Relaxed structures from a DFT study of an ordered monolayer of the thiol C6H6S (R-SH → RS* + ½ H2, R = phenyl) on bare Pt(111)

They can include metastable forms, forms that only their symmetry keeps from distorting, and reference structures, such as a clean host or a free molecule. Many lattices were held, and may come from another functional. Learned potentials proposed many of the starting structures, and made any amorphous part.

A slab (12 C, 10 H, 24 Pt and 2 S atoms), relaxed in rev-vdW-DF2 with the first 12 atoms held:
48
Lattice="-8.3268 0 0 0 -4.8075 0 0 0 30" pbc="T T F"
Pt -5.551 -3.205 1
Pt -2.776 -3.205 1
Pt 0 -3.205 1
Pt -6.939 -0.801 1
Pt -4.163 -0.801 1
Pt -1.388 -0.801 1
Pt -6.939 -4.006 3.266
Pt -4.163 -4.006 3.266
Pt -1.388 -4.006 3.266
Pt -5.551 -1.603 3.266
Pt -2.776 -1.603 3.266
Pt 0 -1.603 3.266
Pt -1.378 -2.41 5.53
Pt -5.539 -0.002 5.539
Pt -2.735 -4.795 5.57
Pt -4.158 -2.451 5.579
Pt -6.893 -2.378 5.577
Pt -8.317 -0.039 5.568
Pt -8.192 -3.276 7.75
Pt -4.028 -0.887 7.762
Pt -1.167 -0.87 7.95
Pt -2.619 -3.365 7.956
Pt -5.354 -3.281 7.989
Pt -6.77 -0.942 7.983
S -6.542 -4.265 9.742
S -2.214 -1.923 9.699
H -4.722 -1.811 10.456
C -1.291 -2.529 11.104
H -8.295 -0.827 11.158
C -5.658 -0.018 11.203
H -2.548 -4.283 11.316
C -4.869 -1.161 11.322
C -0.365 -1.678 11.716
C -1.821 -3.624 11.803
H -6.595 -3.181 12.229
C -5.946 -4.048 12.333
C -4.311 -1.472 12.564
H -3.679 -2.353 12.661
C -1.462 -3.82 13.137
C -0.016 -1.885 13.051
H -7.631 -1.205 13.528
C -5.416 -4.386 13.576
H -1.89 -4.662 13.684
C -4.581 -0.691 13.691
C -0.578 -2.943 13.77
H -5.649 -3.768 14.447
H -4.149 -0.963 14.658
H -0.316 -3.092 14.821

A slab (12 C, 10 H, 24 Pt and 2 S atoms), relaxed in rev-vdW-DF2 with the first 12 atoms held:
48
Lattice="-1.3878 7.2112 0 -5.5512 0 0 0 0 30" pbc="T T F"
Pt -5.551 1.603 1
Pt -2.776 1.603 1
Pt -4.163 4.006 1
Pt -1.388 4.006 1
Pt -5.551 6.41 1
Pt -2.776 6.41 1
Pt -4.163 0.801 3.266
Pt -1.388 0.801 3.266
Pt -5.551 3.205 3.266
Pt -2.776 3.205 3.266
Pt -4.163 5.609 3.266
Pt -1.388 5.609 3.266
Pt -2.794 0.008 5.541
Pt -1.391 2.366 5.535
Pt -5.557 4.782 5.53
Pt -2.805 4.773 5.516
Pt -6.915 7.202 5.543
Pt -4.164 2.395 5.746
Pt -2.8 6.355 7.746
Pt -1.462 3.987 7.772
Pt -5.603 6.448 7.871
Pt -5.563 1.615 7.971
Pt -2.845 1.651 8.038
Pt -4.22 4.013 8.026
S -1.373 0.977 9.702
S -5.329 5.097 9.731
H -4.591 2.488 10.741
H -2.522 4.643 10.676
C -1.058 1.881 11.221
C -4.397 5.605 11.165
C -5.351 2.411 11.525
C -3.111 5.139 11.455
H -6.157 6.623 11.9
H -3.006 1.351 11.962
C -2.035 1.769 12.216
C -5.166 6.239 12.154
C -5.085 2.808 12.838
C -2.624 5.273 12.757
H -1.637 4.88 12.998
H -4.117 3.247 13.075
C -1.745 2.137 13.527
C -4.676 6.346 13.453
C -6.039 2.654 13.844
C -3.403 5.857 13.759
H -5.289 6.829 14.22
H -2.508 2.02 14.301
H -3.014 5.935 14.778
H -5.807 2.955 14.869

A slab (12 C, 10 H, 24 Pt and 2 S atoms), relaxed in rev-vdW-DF2 with the first 12 atoms held:
48
Lattice="-8.3268 0 0 0 -4.8075 0 0 0 30" pbc="T T F"
Pt -5.551 -3.205 1
Pt -2.776 -3.205 1
Pt 0 -3.205 1
Pt -6.939 -0.801 1
Pt -4.163 -0.801 1
Pt -1.388 -0.801 1
Pt -6.939 -4.006 3.266
Pt -4.163 -4.006 3.266
Pt -1.388 -4.006 3.266
Pt -5.551 -1.603 3.266
Pt -2.776 -1.603 3.266
Pt 0 -1.603 3.266
Pt -8.322 -0.011 5.536
Pt -5.525 -0.01 5.525
Pt -2.762 -0.01 5.542
Pt -6.926 -2.474 5.604
Pt -4.172 -2.379 5.568
Pt -1.351 -2.377 5.568
Pt -2.729 -3.228 7.745
Pt -6.892 -0.869 7.747
Pt -8.234 -3.282 7.983
Pt -5.502 -3.221 7.966
Pt -1.324 -0.916 7.954
Pt -4.089 -0.843 7.958
S -5.066 -4.533 9.801
S -0.971 -4.36 9.777
H -3.116 -2.168 10.172
H -7.315 -1.886 10.16
C -3.378 -2.63 11.129
C -7.561 -1.407 11.113
C -0.061 -0.28 11.144
C -4.197 -3.762 11.166
H -6.424 -2.806 12.282
C -2.909 -2.086 12.325
C -7.069 -1.929 12.31
H -2.269 -1.205 12.294
C -0.376 -4.488 12.376
C -4.529 -4.343 12.403
H -1.031 -3.617 12.396
H -5.179 -0.41 12.427
C -7.392 -1.343 13.537
C -4.055 -3.792 13.593
C -3.246 -2.655 13.557
C -8.208 -0.21 13.567
H -0.142 -4.541 14.516
H -4.328 -4.256 14.545
H -2.872 -2.209 14.483
H -7.002 -1.772 14.465

A slab (12 C, 10 H, 28 Pt and 2 S atoms), relaxed in rev-vdW-DF2 with the first 14 atoms held:
52
Lattice="-9.7146 -2.4037 0 0 -4.8075 0 0 0 30" pbc="T T F"
Pt -6.939 -5.609 1
Pt -4.163 -5.609 1
Pt -8.327 -3.205 1
Pt -5.551 -3.205 1
Pt -2.776 -3.205 1
Pt 0 -3.205 1
Pt -1.388 -0.801 1
Pt -8.327 -6.41 3.266
Pt -6.939 -4.006 3.266
Pt -4.163 -4.006 3.266
Pt -1.388 -4.006 3.266
Pt -5.551 -1.603 3.266
Pt -2.776 -1.603 3.266
Pt 0 -1.603 3.266
Pt -8.317 -4.78 5.507
Pt -5.529 -4.784 5.531
Pt -0.006 -4.798 5.516
Pt -2.759 -4.799 5.584
Pt -6.941 -2.417 5.618
Pt -4.177 -2.376 5.586
Pt -1.433 -2.393 5.576
Pt -9.657 -5.524 7.748
Pt -4.177 -5.695 7.846
Pt -6.972 -5.505 7.82
Pt -8.345 -3.096 7.942
Pt -5.712 -3.099 7.938
Pt -2.625 -3.122 7.942
Pt -1.385 -0.729 7.939
S -4.197 -3.991 9.335
S -9.705 -2.992 9.803
H -7.271 -4.228 10.583
C -9.404 -4.419 10.841
C -4.288 -4.07 11.107
C -8.068 -4.704 11.16
H -5.705 -2.448 11.247
H -2.891 -0.896 11.185
H -1.764 -2.474 11.266
C -0.723 -2.638 11.552
C -3.524 -5.035 11.771
C -5.117 -3.185 11.803
C -7.772 -5.572 12.208
H -6.727 -5.754 12.465
C -0.415 -3.507 12.601
C -8.8 -6.173 12.939
H -1.225 -3.994 13.147
C -3.595 -5.118 13.159
C -5.182 -3.285 13.192
H -3.009 -1.07 13.683
H -8.57 -6.858 13.759
H -5.833 -2.609 13.753
C -4.425 -4.244 13.872
H -4.486 -4.315 14.96

A slab (12 C, 10 H, 28 Pt and 2 S atoms), relaxed in rev-vdW-DF2 with the first 14 atoms held:
52
Lattice="-9.7146 -2.4037 0 0 -4.8075 0 0 0 30" pbc="T T F"
Pt -6.939 -5.609 1
Pt -4.163 -5.609 1
Pt -8.327 -3.205 1
Pt -5.551 -3.205 1
Pt -2.776 -3.205 1
Pt 0 -3.205 1
Pt -1.388 -0.801 1
Pt -8.327 -6.41 3.266
Pt -6.939 -4.006 3.266
Pt -4.163 -4.006 3.266
Pt -1.388 -4.006 3.266
Pt -5.551 -1.603 3.266
Pt -2.776 -1.603 3.266
Pt 0 -1.603 3.266
Pt -0.032 -4.806 5.543
Pt -6.983 -2.422 5.506
Pt -4.173 -2.414 5.544
Pt -5.554 -4.864 5.55
Pt -8.375 -4.776 5.578
Pt -2.818 -4.782 5.596
Pt -1.4 -2.442 5.595
Pt -7.055 -5.675 7.79
Pt -5.715 -3.282 7.766
Pt -1.52 -0.857 7.788
Pt -8.458 -3.331 7.935
Pt -4.351 -5.695 7.964
Pt -2.946 -3.333 8.006
Pt -0.198 -3.252 7.98
S -8.782 -6.686 9.714
S -3.377 -1.944 9.814
H -5.398 -4.25 9.968
C -5.308 -3.739 10.935
H -1.545 -3.339 10.979
C -0.089 -0.123 11.04
C -4.463 -2.634 11.072
H -8.478 -4.2 11.323
C -1.161 -4.189 11.546
C -9.295 -3.619 11.752
H -6.633 -5.11 11.922
C -6.007 -4.221 12.039
C -4.321 -2.021 12.326
H -3.648 -1.17 12.435
C -1.693 -4.523 12.792
C -0.11 -1.533 13.001
H -2.522 -3.932 13.193
C -5.88 -3.604 13.287
C -5.033 -2.503 13.426
C -1.158 -0.775 13.531
H -9.422 -4.787 13.557
H -6.433 -3.988 14.148
H -4.92 -2.011 14.396
H -1.569 -1.021 14.513

A slab (12 C, 10 H, 28 Pt and 2 S atoms), relaxed in rev-vdW-DF2 with the first 14 atoms held:
52
Lattice="-5.5512 -4.8075 0 1.3878 -7.2112 0 0 0 30" pbc="T T F"
Pt -4.163 -10.416 1
Pt -2.776 -8.012 1
Pt 0 -8.012 1
Pt -4.163 -5.609 1
Pt -1.388 -5.609 1
Pt -2.776 -3.205 1
Pt 0 -3.205 1
Pt -4.163 -8.814 3.266
Pt -1.388 -8.814 3.266
Pt -2.776 -6.41 3.266
Pt 0 -6.41 3.266
Pt -4.163 -4.006 3.266
Pt -1.388 -4.006 3.266
Pt 0 -1.603 3.266
Pt -2.752 -9.593 5.538
Pt -2.777 -4.787 5.536
Pt 0.015 -4.786 5.5
Pt -0.005 -0.012 5.528
Pt -4.159 -7.172 5.6
Pt -1.407 -7.23 5.584
Pt -1.377 -2.424 5.65
Pt -4.146 -10.435 7.747
Pt -1.31 -5.572 7.778
Pt 0.031 -7.944 7.908
Pt -4.127 -5.575 7.935
Pt -0.024 -3.131 7.945
Pt -2.672 -7.935 7.972
Pt -2.718 -3.131 7.965
S -4.14 -8.6 9.601
S -3.192 -4.502 9.78
H 0.891 -7.489 10.376
C -4.329 -3.951 11.045
C -4.252 -7.659 11.115
H -2.211 -6.962 11.056
C 1.314 -6.864 11.174
H -0.741 -3.493 11.405
C -3.125 -7.029 11.654
C 0.115 -2.976 11.851
H -2.775 -2.735 11.938
C -2.393 -10.358 12.058
C 0.578 -6.577 12.324
H -0.424 -6.998 12.433
C -3.202 -6.498 12.944
C 0.061 -2.458 13.143
C -3.137 -10.082 13.204
C -4.426 -10.6 13.343
H -2.338 -5.976 13.366
C -4.376 -6.621 13.691
H -0.861 -2.55 13.726
H -2.714 -9.443 13.984
H 0.544 -5.577 14.243
H -4.428 -6.201 14.698

A slab (6 C, 5 H, 16 Pt and 1 S atoms), relaxed in rev-vdW-DF2 with the first 8 atoms held:
28
Lattice="-5.5512 0 0 0 -4.8075 0 0 0 30" pbc="T T F"
Pt -2.776 -3.205 1
Pt 0 -3.205 1
Pt -4.163 -0.801 1
Pt -1.388 -0.801 1
Pt -4.163 -4.006 3.266
Pt -1.388 -4.006 3.266
Pt -2.776 -1.603 3.266
Pt 0 -1.603 3.266
Pt -1.336 -2.449 5.526
Pt -5.496 -4.807 5.588
Pt -4.122 -2.441 5.56
Pt -2.759 -0.073 5.575
Pt -2.58 -3.33 7.831
Pt -1.234 -0.908 7.813
Pt -5.384 -3.375 7.963
Pt -3.933 -0.915 7.977
S -4.922 -1.995 9.766
H -2.195 -1.268 10.573
C -3.741 -2.744 10.886
C -2.524 -2.119 11.177
H -5.138 -4.312 11.413
C -4.187 -3.83 11.657
C -1.757 -2.58 12.249
H -0.809 -2.088 12.481
C -3.413 -4.279 12.725
C -2.198 -3.653 13.026
H -3.753 -0.322 13.32
H -1.593 -4.007 13.865

A slab (6 C, 5 H, 16 Pt and 1 S atoms), relaxed in rev-vdW-DF2 with the first 8 atoms held:
28
Lattice="2.7756 4.8075 0 -2.7756 4.8075 0 0 0 30" pbc="T T F"
Pt 0 1.603 1
Pt -1.388 4.006 1
Pt 1.388 4.006 1
Pt 0 6.41 1
Pt 0 3.205 3.266
Pt -1.388 5.609 3.266
Pt 1.388 5.609 3.266
Pt 0 8.012 3.266
Pt -1.376 2.437 5.531
Pt 1.382 2.434 5.531
Pt 0.004 4.833 5.547
Pt 0 9.603 5.637
Pt 0.004 1.718 7.83
Pt 0.012 6.547 7.791
Pt -1.409 4.143 7.966
Pt 1.432 4.132 7.981
S 0.009 4.301 9.786
H -0.889 6.958 10.492
C -0.109 2.88 10.865
C 0.997 2.065 11.12
H 0.647 8.209 11.434
C -1.269 2.763 11.645
C -1.833 5.953 12.168
H -0.972 5.313 12.36
C 1.47 6.656 12.695
C -0.2 1.036 12.962
H 0.574 6.587 13.316
H 2.546 5.127 13.786

A slab (6 C, 5 H, 16 Pt and 1 S atoms), relaxed in rev-vdW-DF2 with the first 8 atoms held:
28
Lattice="2.7756 4.8075 0 -2.7756 4.8075 0 0 0 30" pbc="T T F"
Pt 0 1.603 1
Pt -1.388 4.006 1
Pt 1.388 4.006 1
Pt 0 6.41 1
Pt 0 3.205 3.266
Pt -1.388 5.609 3.266
Pt 1.388 5.609 3.266
Pt 0 8.012 3.266
Pt -2.734 4.794 5.518
Pt -1.353 7.183 5.518
Pt 0.029 4.793 5.558
Pt -1.391 2.409 5.664
Pt 0.138 1.527 7.808
Pt 1.54 3.917 7.764
Pt -1.235 3.887 8.01
Pt 0.19 6.341 8.013
S -0.908 5.34 9.809
H 1.807 3.946 9.956
C 1.353 4.025 10.958
C 0.12 4.66 11.121
H 0.189 7.778 11.913
C 2.01 3.483 12.059
C -0.436 4.792 12.404
H -1.394 5.302 12.529
C 1.452 3.594 13.337
C 0.234 4.258 13.506
H -0.805 7.973 14.198
H -0.205 4.357 14.502
